Relaxed structures from a DFT study of these cases:
- a 2-atom In cluster on Mo(110)
- a single In adatom on Mo(110)
- a 3-atom In cluster on Mo(110)
- a 4-atom In cluster on Mo(110)
- a 5-atom In cluster on Mo(110)
- a 6-atom In cluster on Mo(110)

They can include metastable forms and reference structures, such as a clean host or a free molecule. Learned potentials proposed many of the starting structures, and made any amorphous part.

A slab (In4Mo96), relaxed in RPBE with the first 48 atoms held:
100
Lattice="10.9981 -7.7769 0 7.3321 10.3691 0 0 0 25.4533" pbc="T T F"
Mo 7.332 -5.185 2.02
Mo 10.081 -5.185 2.02
Mo 3.667 -2.592 2.02
Mo 6.416 -2.592 2.02
Mo 9.165 -2.592 2.02
Mo 11.915 -2.592 2.02
Mo 0 0 2.02
Mo 2.749 0 2.02
Mo 5.499 0 2.02
Mo 8.248 0 2.02
Mo 10.998 0 2.02
Mo 13.748 0 2.02
Mo 1.833 2.592 2.02
Mo 4.583 2.592 2.02
Mo 7.332 2.592 2.02
Mo 10.081 2.592 2.02
Mo 12.832 2.592 2.02
Mo 15.581 2.592 2.02
Mo 3.667 5.185 2.02
Mo 6.416 5.185 2.02
Mo 9.165 5.185 2.02
Mo 11.915 5.185 2.02
Mo 5.499 7.777 2.02
Mo 8.248 7.777 2.02
Mo 9.165 -6.481 4.265
Mo 5.499 -3.889 4.265
Mo 8.248 -3.889 4.265
Mo 10.998 -3.889 4.265
Mo 1.833 -1.296 4.265
Mo 4.583 -1.296 4.265
Mo 7.332 -1.296 4.265
Mo 10.081 -1.296 4.265
Mo 12.832 -1.296 4.265
Mo 0.916 1.296 4.265
Mo 3.667 1.296 4.265
Mo 6.416 1.296 4.265
Mo 9.165 1.296 4.265
Mo 11.915 1.296 4.265
Mo 14.664 1.296 4.265
Mo 2.749 3.889 4.265
Mo 5.499 3.889 4.265
Mo 8.248 3.889 4.265
Mo 10.998 3.889 4.265
Mo 13.748 3.889 4.265
Mo 4.583 6.48 4.265
Mo 7.332 6.48 4.265
Mo 10.081 6.48 4.265
Mo 6.416 9.073 4.265
Mo 10.993 -7.773 6.523
Mo 7.332 -5.185 6.517
Mo 10.082 -5.179 6.518
Mo 12.825 -5.188 6.51
Mo 3.671 -2.596 6.523
Mo 6.421 -2.59 6.518
Mo 9.168 -2.588 6.514
Mo 11.917 -2.593 6.529
Mo 14.661 -2.59 6.527
Mo 2.742 -0.01 6.498
Mo 5.498 -0.007 6.511
Mo 8.247 0.002 6.529
Mo 10.998 0 6.53
Mo 13.75 -0.002 6.529
Mo 16.498 0.007 6.51
Mo 4.584 2.595 6.509
Mo 7.335 2.59 6.527
Mo 10.079 2.593 6.529
Mo 12.828 2.588 6.514
Mo 15.575 2.59 6.518
Mo 6.414 5.182 6.509
Mo 9.172 5.188 6.51
Mo 11.914 5.179 6.518
Mo 8.256 7.787 6.498
Mo 1.833 -1.296 8.641
Mo 3.63 1.244 8.649
Mo 7.369 6.533 8.648
Mo 9.162 -6.478 8.669
Mo 11.894 -6.471 8.669
Mo 5.503 -3.891 8.669
Mo 8.248 -3.889 8.656
Mo 10.99 -3.886 8.668
Mo 4.598 -1.312 8.669
Mo 7.337 -1.303 8.668
Mo 10.085 -1.292 8.665
Mo 12.842 -1.304 8.727
Mo 6.371 1.254 8.716
Mo 9.154 1.304 8.727
Mo 11.911 1.291 8.665
Mo 14.659 1.303 8.668
Mo 17.398 1.312 8.669
Mo 2.725 3.833 8.716
Mo 5.499 3.888 8.655
Mo 8.273 3.944 8.716
Mo 11.006 3.886 8.668
Mo 13.748 3.889 8.656
Mo 4.627 6.522 8.716
Mo 10.102 6.471 8.669
In 14.377 -2.389 11.141
In 4.465 2.427 11.087
In 7.618 2.39 11.14
In 6.532 5.35 11.086

A slab (In4Mo96), relaxed in PBEsol with the first 48 atoms held:
100
Lattice="10.8412 -7.6659 0 7.2275 10.2212 0 0 0 25.0901" pbc="T T F"
Mo 7.227 -5.111 1.991
Mo 9.938 -5.111 1.991
Mo 3.614 -2.555 1.991
Mo 6.324 -2.555 1.991
Mo 9.034 -2.555 1.991
Mo 11.745 -2.555 1.991
Mo 0 0 1.991
Mo 2.71 0 1.991
Mo 5.42 0 1.991
Mo 8.13 0 1.991
Mo 10.841 0 1.991
Mo 13.552 0 1.991
Mo 1.807 2.555 1.991
Mo 4.517 2.555 1.991
Mo 7.227 2.555 1.991
Mo 9.937 2.555 1.991
Mo 12.649 2.555 1.991
Mo 15.359 2.555 1.991
Mo 3.614 5.111 1.991
Mo 6.324 5.111 1.991
Mo 9.035 5.111 1.991
Mo 11.745 5.111 1.991
Mo 5.42 7.666 1.991
Mo 8.13 7.666 1.991
Mo 9.034 -6.388 4.205
Mo 5.42 -3.833 4.205
Mo 8.13 -3.833 4.205
Mo 10.841 -3.833 4.205
Mo 1.807 -1.277 4.205
Mo 4.517 -1.277 4.205
Mo 7.227 -1.278 4.205
Mo 9.938 -1.278 4.205
Mo 12.649 -1.277 4.205
Mo 0.903 1.277 4.205
Mo 3.614 1.277 4.205
Mo 6.324 1.277 4.205
Mo 9.034 1.277 4.205
Mo 11.745 1.277 4.205
Mo 14.455 1.277 4.205
Mo 2.71 3.833 4.205
Mo 5.42 3.833 4.205
Mo 8.13 3.833 4.205
Mo 10.841 3.833 4.205
Mo 13.552 3.833 4.205
Mo 4.517 6.388 4.205
Mo 7.227 6.388 4.205
Mo 9.938 6.388 4.205
Mo 6.324 8.944 4.205
Mo 10.835 -7.662 6.427
Mo 7.227 -5.111 6.419
Mo 9.938 -5.104 6.421
Mo 12.641 -5.114 6.413
Mo 3.62 -2.559 6.427
Mo 6.33 -2.553 6.421
Mo 9.037 -2.551 6.416
Mo 11.748 -2.555 6.435
Mo 14.451 -2.552 6.431
Mo 2.702 -0.012 6.398
Mo 5.42 -0.008 6.413
Mo 8.13 0.004 6.435
Mo 10.841 0 6.434
Mo 13.552 -0.004 6.435
Mo 16.262 0.008 6.413
Mo 4.517 2.555 6.408
Mo 7.232 2.552 6.431
Mo 9.934 2.555 6.435
Mo 12.645 2.551 6.416
Mo 15.352 2.553 6.421
Mo 6.324 5.111 6.408
Mo 9.041 5.114 6.413
Mo 11.744 5.104 6.421
Mo 8.139 7.678 6.398
Mo 9.03 -6.385 8.546
Mo 11.722 -6.379 8.547
Mo 5.424 -3.836 8.546
Mo 8.131 -3.833 8.534
Mo 10.831 -3.83 8.549
Mo 1.807 -1.278 8.516
Mo 4.533 -1.296 8.547
Mo 7.233 -1.287 8.549
Mo 9.941 -1.274 8.543
Mo 3.572 1.219 8.518
Mo 11.742 1.274 8.543
Mo 14.449 1.287 8.549
Mo 17.149 1.296 8.547
Mo 5.42 3.833 8.508
Mo 10.852 3.831 8.549
Mo 13.552 3.833 8.534
Mo 7.269 6.447 8.518
Mo 9.961 6.379 8.547
Mo 12.658 -1.285 8.611
Mo 6.279 1.229 8.594
Mo 9.024 1.285 8.611
Mo 2.679 3.774 8.594
Mo 8.162 3.892 8.594
Mo 4.562 6.437 8.594
In 14.22 -2.389 10.921
In 4.425 2.425 10.867
In 7.462 2.389 10.921
In 6.417 5.242 10.867

A slab (In4Mo96), relaxed in RPBE with the first 48 atoms held:
100
Lattice="10.9981 -7.7769 0 7.3321 10.3691 0 0 0 25.4533" pbc="T T F"
Mo 7.332 -5.185 2.02
Mo 10.081 -5.185 2.02
Mo 3.667 -2.592 2.02
Mo 6.416 -2.592 2.02
Mo 9.165 -2.592 2.02
Mo 11.915 -2.592 2.02
Mo 0 0 2.02
Mo 2.749 0 2.02
Mo 5.499 0 2.02
Mo 8.248 0 2.02
Mo 10.998 0 2.02
Mo 13.748 0 2.02
Mo 1.833 2.592 2.02
Mo 4.583 2.592 2.02
Mo 7.332 2.592 2.02
Mo 10.081 2.592 2.02
Mo 12.832 2.592 2.02
Mo 15.581 2.592 2.02
Mo 3.667 5.185 2.02
Mo 6.416 5.185 2.02
Mo 9.165 5.185 2.02
Mo 11.915 5.185 2.02
Mo 5.499 7.777 2.02
Mo 8.248 7.777 2.02
Mo 9.165 -6.481 4.265
Mo 5.499 -3.889 4.265
Mo 8.248 -3.889 4.265
Mo 10.998 -3.889 4.265
Mo 1.833 -1.296 4.265
Mo 4.583 -1.296 4.265
Mo 7.332 -1.296 4.265
Mo 10.081 -1.296 4.265
Mo 12.832 -1.296 4.265
Mo 0.916 1.296 4.265
Mo 3.667 1.296 4.265
Mo 6.416 1.296 4.265
Mo 9.165 1.296 4.265
Mo 11.915 1.296 4.265
Mo 14.664 1.296 4.265
Mo 2.749 3.889 4.265
Mo 5.499 3.889 4.265
Mo 8.248 3.889 4.265
Mo 10.998 3.889 4.265
Mo 13.748 3.889 4.265
Mo 4.583 6.48 4.265
Mo 7.332 6.48 4.265
Mo 10.081 6.48 4.265
Mo 6.416 9.073 4.265
Mo 10.089 -5.187 6.519
Mo 3.669 -2.588 6.519
Mo 6.421 -2.587 6.514
Mo 9.171 -2.588 6.501
Mo 11.92 -2.596 6.519
Mo 2.745 -0.004 6.519
Mo 5.497 -0.001 6.519
Mo 8.243 0.004 6.523
Mo 10.996 -0.007 6.501
Mo 13.752 -0.006 6.519
Mo 16.497 0.005 6.519
Mo 1.832 2.588 6.514
Mo 4.582 2.592 6.517
Mo 7.332 2.594 6.519
Mo 10.079 2.585 6.514
Mo 12.832 2.597 6.519
Mo 15.577 2.595 6.525
Mo 18.325 2.591 6.519
Mo 3.669 5.187 6.514
Mo 6.418 5.19 6.519
Mo 9.162 5.18 6.519
Mo 11.908 5.189 6.518
Mo 14.661 5.182 6.519
Mo 8.248 7.778 6.522
Mo 10.083 -1.297 8.641
Mo 9.185 -6.479 8.701
Mo 11.016 -3.9 8.674
Mo 5.544 -3.844 8.71
Mo 8.287 -3.838 8.654
Mo 4.57 -1.289 8.669
Mo 7.323 -1.291 8.67
Mo 12.848 -1.309 8.675
Mo 11.88 1.243 8.654
Mo 0.917 1.296 8.665
Mo 3.665 1.296 8.661
Mo 6.407 1.302 8.671
Mo 9.157 1.303 8.671
Mo 14.669 1.276 8.701
Mo 17.394 1.31 8.675
Mo 10.971 3.831 8.71
Mo 2.751 3.887 8.667
Mo 5.499 3.89 8.661
Mo 8.237 3.898 8.669
Mo 13.727 3.902 8.725
Mo 4.583 6.48 8.665
Mo 7.336 6.484 8.667
Mo 10.081 6.481 8.697
Mo 9.164 9.068 8.667
In 7.58 -5.087 11.081
In 12.822 2.325 11.081
In 11.489 5.485 11.112
In 13.16 4.304 13.391

A slab (In4Mo96), relaxed in PBEsol with the first 48 atoms held:
100
Lattice="10.8412 -7.6659 0 7.2275 10.2212 0 0 0 25.0901" pbc="T T F"
Mo 7.227 -5.111 1.991
Mo 9.938 -5.111 1.991
Mo 3.614 -2.555 1.991
Mo 6.324 -2.555 1.991
Mo 9.034 -2.555 1.991
Mo 11.745 -2.555 1.991
Mo 0 0 1.991
Mo 2.71 0 1.991
Mo 5.42 0 1.991
Mo 8.13 0 1.991
Mo 10.841 0 1.991
Mo 13.552 0 1.991
Mo 1.807 2.555 1.991
Mo 4.517 2.555 1.991
Mo 7.227 2.555 1.991
Mo 9.937 2.555 1.991
Mo 12.649 2.555 1.991
Mo 15.359 2.555 1.991
Mo 3.614 5.111 1.991
Mo 6.324 5.111 1.991
Mo 9.035 5.111 1.991
Mo 11.745 5.111 1.991
Mo 5.42 7.666 1.991
Mo 8.13 7.666 1.991
Mo 9.034 -6.388 4.205
Mo 5.42 -3.833 4.205
Mo 8.13 -3.833 4.205
Mo 10.841 -3.833 4.205
Mo 1.807 -1.277 4.205
Mo 4.517 -1.277 4.205
Mo 7.227 -1.278 4.205
Mo 9.938 -1.278 4.205
Mo 12.649 -1.277 4.205
Mo 0.903 1.277 4.205
Mo 3.614 1.277 4.205
Mo 6.324 1.277 4.205
Mo 9.034 1.277 4.205
Mo 11.745 1.277 4.205
Mo 14.455 1.277 4.205
Mo 2.71 3.833 4.205
Mo 5.42 3.833 4.205
Mo 8.13 3.833 4.205
Mo 10.841 3.833 4.205
Mo 13.552 3.833 4.205
Mo 4.517 6.388 4.205
Mo 7.227 6.388 4.205
Mo 9.938 6.388 4.205
Mo 6.324 8.944 4.205
Mo 9.946 -5.113 6.422
Mo 3.616 -2.552 6.423
Mo 9.041 -2.55 6.4
Mo 11.75 -2.559 6.423
Mo 6.329 -2.55 6.417
Mo 2.706 -0.004 6.421
Mo 5.418 -0.001 6.422
Mo 8.125 0.004 6.427
Mo 10.839 -0.008 6.4
Mo 13.557 -0.006 6.422
Mo 16.261 0.006 6.422
Mo 9.934 2.549 6.417
Mo 1.806 2.551 6.416
Mo 4.517 2.555 6.419
Mo 7.228 2.558 6.422
Mo 12.649 2.558 6.419
Mo 15.355 2.558 6.431
Mo 18.063 2.554 6.422
Mo 3.617 5.113 6.416
Mo 6.326 5.116 6.421
Mo 9.032 5.107 6.423
Mo 11.738 5.115 6.425
Mo 14.453 5.109 6.419
Mo 8.129 7.667 6.424
Mo 8.178 -3.774 8.52
Mo 4.505 -1.268 8.55
Mo 7.216 -1.268 8.549
Mo 9.939 -1.279 8.517
Mo 11.705 1.214 8.52
Mo 0.904 1.278 8.543
Mo 3.612 1.277 8.537
Mo 6.317 1.283 8.548
Mo 9.022 1.285 8.549
Mo 2.711 3.832 8.543
Mo 5.421 3.834 8.537
Mo 8.118 3.841 8.55
Mo 4.517 6.388 8.543
Mo 7.23 6.392 8.544
Mo 9.032 8.94 8.545
Mo 9.059 -6.386 8.582
Mo 5.465 -3.781 8.585
Mo 10.861 -3.845 8.554
Mo 12.666 -1.293 8.554
Mo 14.461 1.254 8.582
Mo 17.146 1.291 8.554
Mo 10.807 3.773 8.585
Mo 13.535 3.845 8.593
Mo 9.931 6.393 8.575
In 7.47 -5.015 10.862
In 12.638 2.294 10.862
In 11.346 5.393 10.9
In 13.005 4.218 13.003

A slab (In5Mo96), relaxed in r2SCAN+rVV10 with the first 48 atoms held:
101
Lattice="10.8887 -7.6995 0 7.2591 10.266 0 0 0 25.2" pbc="T T F"
Mo 7.259 -5.133 2
Mo 9.981 -5.133 2
Mo 3.63 -2.566 2
Mo 6.352 -2.566 2
Mo 9.074 -2.566 2
Mo 11.796 -2.566 2
Mo 0 0 2
Mo 2.722 0 2
Mo 5.444 0 2
Mo 8.166 0 2
Mo 10.889 0 2
Mo 13.611 0 2
Mo 1.815 2.566 2
Mo 4.537 2.566 2
Mo 7.259 2.566 2
Mo 9.981 2.566 2
Mo 12.704 2.566 2
Mo 15.426 2.566 2
Mo 3.63 5.133 2
Mo 6.352 5.133 2
Mo 9.074 5.133 2
Mo 11.796 5.133 2
Mo 5.444 7.7 2
Mo 8.166 7.7 2
Mo 9.074 -6.416 4.223
Mo 5.444 -3.85 4.223
Mo 8.166 -3.85 4.223
Mo 10.889 -3.85 4.223
Mo 1.815 -1.283 4.223
Mo 4.537 -1.283 4.223
Mo 7.259 -1.283 4.223
Mo 9.981 -1.283 4.223
Mo 12.704 -1.283 4.223
Mo 0.907 1.283 4.223
Mo 3.63 1.283 4.223
Mo 6.352 1.283 4.223
Mo 9.074 1.283 4.223
Mo 11.796 1.283 4.223
Mo 14.518 1.283 4.223
Mo 2.722 3.85 4.223
Mo 5.444 3.85 4.223
Mo 8.166 3.85 4.223
Mo 10.889 3.85 4.223
Mo 13.611 3.85 4.223
Mo 4.537 6.416 4.223
Mo 7.259 6.416 4.223
Mo 9.981 6.416 4.223
Mo 6.352 8.983 4.223
Mo 9.985 -5.129 6.439
Mo 9.072 -2.562 6.448
Mo 11.806 -2.552 6.433
Mo 5.441 -0.003 6.449
Mo 10.874 -0.01 6.437
Mo 13.601 -0.008 6.442
Mo 1.823 2.573 6.443
Mo 7.258 2.57 6.446
Mo 12.698 2.562 6.436
Mo 15.433 2.561 6.436
Mo 7.259 -5.127 6.453
Mo 3.63 -2.568 6.46
Mo 6.352 -2.568 6.469
Mo 2.723 0.002 6.461
Mo 8.161 -0.001 6.453
Mo 16.327 -0.006 6.454
Mo 4.537 2.562 6.452
Mo 9.978 2.572 6.457
Mo 3.636 5.132 6.457
Mo 6.357 5.135 6.457
Mo 9.082 5.13 6.452
Mo 11.793 5.138 6.455
Mo 8.169 7.699 6.465
Mo 7.263 10.261 6.464
Mo 11.821 -6.361 8.639
Mo 5.454 -3.831 8.642
Mo 10.915 -3.797 8.567
Mo 4.535 -1.276 8.59
Mo 7.254 -1.273 8.595
Mo 9.968 -1.264 8.581
Mo 12.705 -1.291 8.574
Mo 14.472 1.224 8.609
Mo 17.199 1.233 8.639
Mo 3.639 1.279 8.588
Mo 6.351 1.289 8.581
Mo 9.056 1.293 8.592
Mo 11.761 1.263 8.597
Mo 2.744 3.841 8.589
Mo 5.445 3.843 8.593
Mo 8.169 3.848 8.579
Mo 10.875 3.849 8.639
Mo 13.618 3.848 8.557
Mo 16.316 3.823 8.575
Mo 4.555 6.399 8.594
Mo 7.27 6.404 8.59
Mo 10.005 6.408 8.594
Mo 9.081 8.975 8.642
Mo 8.207 -3.809 8.656
In 10.113 -5.052 10.914
In 12.662 2.467 10.937
In 0.372 -0.193 10.986
In 15.586 2.268 11.026
In 14.352 5.19 10.972

A slab (In5Mo96), relaxed in r2SCAN+rVV10 with the first 48 atoms held:
101
Lattice="10.8887 -7.6995 0 7.2591 10.266 0 0 0 25.2" pbc="T T F"
Mo 7.259 -5.133 2
Mo 9.981 -5.133 2
Mo 3.63 -2.566 2
Mo 6.352 -2.566 2
Mo 9.074 -2.566 2
Mo 11.796 -2.566 2
Mo 0 0 2
Mo 2.722 0 2
Mo 5.444 0 2
Mo 8.166 0 2
Mo 10.889 0 2
Mo 13.611 0 2
Mo 1.815 2.566 2
Mo 4.537 2.566 2
Mo 7.259 2.566 2
Mo 9.981 2.566 2
Mo 12.704 2.566 2
Mo 15.426 2.566 2
Mo 3.63 5.133 2
Mo 6.352 5.133 2
Mo 9.074 5.133 2
Mo 11.796 5.133 2
Mo 5.444 7.7 2
Mo 8.166 7.7 2
Mo 9.074 -6.416 4.223
Mo 5.444 -3.85 4.223
Mo 8.166 -3.85 4.223
Mo 10.889 -3.85 4.223
Mo 1.815 -1.283 4.223
Mo 4.537 -1.283 4.223
Mo 7.259 -1.283 4.223
Mo 9.981 -1.283 4.223
Mo 12.704 -1.283 4.223
Mo 0.907 1.283 4.223
Mo 3.63 1.283 4.223
Mo 6.352 1.283 4.223
Mo 9.074 1.283 4.223
Mo 11.796 1.283 4.223
Mo 14.518 1.283 4.223
Mo 2.722 3.85 4.223
Mo 5.444 3.85 4.223
Mo 8.166 3.85 4.223
Mo 10.889 3.85 4.223
Mo 13.611 3.85 4.223
Mo 4.537 6.416 4.223
Mo 7.259 6.416 4.223
Mo 9.981 6.416 4.223
Mo 6.352 8.983 4.223
Mo 7.262 -5.129 6.448
Mo 14.51 -2.56 6.432
Mo 2.721 -0.001 6.439
Mo 10.887 -0.002 6.449
Mo 4.538 2.568 6.434
Mo 7.268 2.561 6.432
Mo 18.141 2.565 6.444
Mo 6.357 5.141 6.429
Mo 8.161 7.692 6.422
Mo 10.89 7.692 6.444
Mo 9.984 -5.134 6.465
Mo 12.698 -5.131 6.469
Mo 6.35 -2.565 6.466
Mo 9.074 -2.567 6.464
Mo 11.792 -2.567 6.463
Mo 5.448 -0.005 6.469
Mo 8.167 -0.004 6.463
Mo 13.608 0 6.453
Mo 16.327 0.005 6.46
Mo 9.982 2.563 6.453
Mo 12.703 2.566 6.452
Mo 15.425 2.573 6.45
Mo 9.08 5.129 6.46
Mo 11.802 5.134 6.45
Mo 5.452 3.86 8.525
Mo 8.166 -3.851 8.588
Mo 13.644 -3.801 8.619
Mo 9.977 -1.29 8.59
Mo 12.703 -1.272 8.592
Mo 15.413 -1.256 8.606
Mo 3.655 1.319 8.575
Mo 6.387 1.33 8.619
Mo 9.085 1.287 8.591
Mo 11.794 1.281 8.581
Mo 14.511 1.292 8.592
Mo 17.21 1.292 8.594
Mo 8.197 3.847 8.606
Mo 10.899 3.845 8.593
Mo 13.61 3.849 8.586
Mo 16.316 3.853 8.59
Mo 7.272 6.434 8.608
Mo 10 6.391 8.594
Mo 12.713 6.402 8.59
Mo 9.035 8.928 8.555
Mo 10.891 -3.851 8.658
Mo 4.482 -1.33 8.651
Mo 7.257 -1.281 8.658
Mo 0.882 1.216 8.651
In 2.63 -0.13 10.903
In 6.364 5.151 10.902
In 12.512 -4.966 10.962
In 5.666 -0.126 10.962
In 4.637 2.708 11.011

A slab (In5Mo96), relaxed in r2SCAN+rVV10 with the first 48 atoms held:
101
Lattice="10.8887 -7.6995 0 7.2591 10.266 0 0 0 25.2" pbc="T T F"
Mo 7.259 -5.133 2
Mo 9.981 -5.133 2
Mo 3.63 -2.566 2
Mo 6.352 -2.566 2
Mo 9.074 -2.566 2
Mo 11.796 -2.566 2
Mo 0 0 2
Mo 2.722 0 2
Mo 5.444 0 2
Mo 8.166 0 2
Mo 10.889 0 2
Mo 13.611 0 2
Mo 1.815 2.566 2
Mo 4.537 2.566 2
Mo 7.259 2.566 2
Mo 9.981 2.566 2
Mo 12.704 2.566 2
Mo 15.426 2.566 2
Mo 3.63 5.133 2
Mo 6.352 5.133 2
Mo 9.074 5.133 2
Mo 11.796 5.133 2
Mo 5.444 7.7 2
Mo 8.166 7.7 2
Mo 9.074 -6.416 4.223
Mo 5.444 -3.85 4.223
Mo 8.166 -3.85 4.223
Mo 10.889 -3.85 4.223
Mo 1.815 -1.283 4.223
Mo 4.537 -1.283 4.223
Mo 7.259 -1.283 4.223
Mo 9.981 -1.283 4.223
Mo 12.704 -1.283 4.223
Mo 0.907 1.283 4.223
Mo 3.63 1.283 4.223
Mo 6.352 1.283 4.223
Mo 9.074 1.283 4.223
Mo 11.796 1.283 4.223
Mo 14.518 1.283 4.223
Mo 2.722 3.85 4.223
Mo 5.444 3.85 4.223
Mo 8.166 3.85 4.223
Mo 10.889 3.85 4.223
Mo 13.611 3.85 4.223
Mo 4.537 6.416 4.223
Mo 7.259 6.416 4.223
Mo 9.981 6.416 4.223
Mo 6.352 8.983 4.223
Mo 11.797 -2.557 6.444
Mo 0.002 0.003 6.441
Mo 1.812 2.563 6.441
Mo 4.546 2.57 6.445
Mo 15.417 2.562 6.444
Mo 3.639 5.147 6.416
Mo 5.435 7.686 6.416
Mo 8.166 7.69 6.445
Mo 7.261 -5.131 6.461
Mo 9.983 -5.135 6.474
Mo 3.631 -2.564 6.462
Mo 6.352 -2.567 6.471
Mo 9.072 -2.569 6.461
Mo 2.72 0.002 6.474
Mo 5.443 -0.002 6.462
Mo 8.162 -0.006 6.451
Mo 10.884 -0.001 6.451
Mo 13.6 0.008 6.454
Mo 7.259 2.562 6.451
Mo 9.981 2.567 6.453
Mo 12.703 2.571 6.451
Mo 6.363 5.125 6.454
Mo 9.079 5.134 6.451
Mo 11.8 5.139 6.451
Mo 2.781 3.933 8.53
Mo 4.537 6.416 8.547
Mo 6.293 8.899 8.53
Mo 5.448 -3.845 8.594
Mo 10.93 -3.796 8.624
Mo 7.256 -1.288 8.594
Mo 9.974 -1.277 8.594
Mo 12.681 -1.266 8.593
Mo 3.666 1.341 8.624
Mo 6.36 1.278 8.595
Mo 9.073 1.283 8.579
Mo 11.791 1.287 8.595
Mo 14.494 1.299 8.593
Mo 5.468 3.835 8.593
Mo 8.172 3.846 8.595
Mo 16.296 3.793 8.624
Mo 10.889 3.85 8.579
Mo 13.602 3.855 8.594
Mo 7.281 6.399 8.593
Mo 9.989 6.41 8.594
Mo 9.032 8.929 8.624
Mo 8.184 -3.862 8.674
Mo 4.519 -1.271 8.673
Mo 0.908 1.283 8.689
In 12.973 -4.744 10.927
In 17.871 2.183 10.927
In 9.822 -5.02 10.962
In 2.884 -0.114 10.961
In 0.916 1.277 12.964

A slab (In5Mo96), relaxed in RPBE with the first 48 atoms held:
101
Lattice="10.9981 -7.7769 0 7.3321 10.3691 0 0 0 25.4533" pbc="T T F"
Mo 7.332 -5.185 2.02
Mo 10.081 -5.185 2.02
Mo 3.667 -2.592 2.02
Mo 6.416 -2.592 2.02
Mo 9.165 -2.592 2.02
Mo 11.915 -2.592 2.02
Mo 0 0 2.02
Mo 2.749 0 2.02
Mo 5.499 0 2.02
Mo 8.248 0 2.02
Mo 10.998 0 2.02
Mo 13.748 0 2.02
Mo 1.833 2.592 2.02
Mo 4.583 2.592 2.02
Mo 7.332 2.592 2.02
Mo 10.081 2.592 2.02
Mo 12.832 2.592 2.02
Mo 15.581 2.592 2.02
Mo 3.667 5.185 2.02
Mo 6.416 5.185 2.02
Mo 9.165 5.185 2.02
Mo 11.915 5.185 2.02
Mo 5.499 7.777 2.02
Mo 8.248 7.777 2.02
Mo 9.165 -6.481 4.265
Mo 5.499 -3.889 4.265
Mo 8.248 -3.889 4.265
Mo 10.998 -3.889 4.265
Mo 1.833 -1.296 4.265
Mo 4.583 -1.296 4.265
Mo 7.332 -1.296 4.265
Mo 10.081 -1.296 4.265
Mo 12.832 -1.296 4.265
Mo 0.916 1.296 4.265
Mo 3.667 1.296 4.265
Mo 6.416 1.296 4.265
Mo 9.165 1.296 4.265
Mo 11.915 1.296 4.265
Mo 14.664 1.296 4.265
Mo 2.749 3.889 4.265
Mo 5.499 3.889 4.265
Mo 8.248 3.889 4.265
Mo 10.998 3.889 4.265
Mo 13.748 3.889 4.265
Mo 4.583 6.48 4.265
Mo 7.332 6.48 4.265
Mo 10.081 6.48 4.265
Mo 6.416 9.073 4.265
Mo 7.333 -5.183 6.522
Mo 10.084 -5.182 6.507
Mo 6.418 -2.594 6.531
Mo 9.165 -2.589 6.513
Mo 11.924 -2.58 6.5
Mo 2.749 0.003 6.525
Mo 5.496 -0.003 6.514
Mo 8.244 -0.002 6.518
Mo 10.985 -0.009 6.503
Mo 13.739 -0.006 6.508
Mo 16.49 -0.004 6.52
Mo 1.84 2.599 6.508
Mo 4.581 2.588 6.517
Mo 7.331 2.595 6.512
Mo 10.078 2.597 6.52
Mo 12.829 2.588 6.504
Mo 15.588 2.59 6.507
Mo 3.672 5.184 6.523
Mo 6.42 5.188 6.522
Mo 9.173 5.183 6.517
Mo 11.914 5.187 6.521
Mo 8.249 7.777 6.529
Mo 10.998 7.775 6.523
Mo 7.333 10.366 6.53
Mo 11.933 -6.434 8.714
Mo 5.506 -3.875 8.714
Mo 8.287 -3.856 8.727
Mo 11.022 -3.843 8.652
Mo 1.842 -1.303 8.714
Mo 4.583 -1.292 8.664
Mo 7.33 -1.29 8.671
Mo 10.07 -1.28 8.661
Mo 12.832 -1.303 8.651
Mo 14.623 1.248 8.694
Mo 3.671 1.293 8.666
Mo 6.414 1.3 8.657
Mo 9.15 1.304 8.67
Mo 11.883 1.279 8.675
Mo 17.378 1.256 8.712
Mo 2.768 3.879 8.669
Mo 5.501 3.883 8.669
Mo 8.253 3.887 8.657
Mo 10.987 3.887 8.711
Mo 13.754 3.881 8.654
Mo 16.483 3.867 8.677
Mo 4.597 6.471 8.672
Mo 7.338 6.473 8.668
Mo 10.103 6.474 8.671
In 10.242 -5.073 11.088
In 12.72 2.475 11.118
In 14.437 5.31 11.137
In 0.464 -0.241 11.161
In 15.753 2.255 11.196
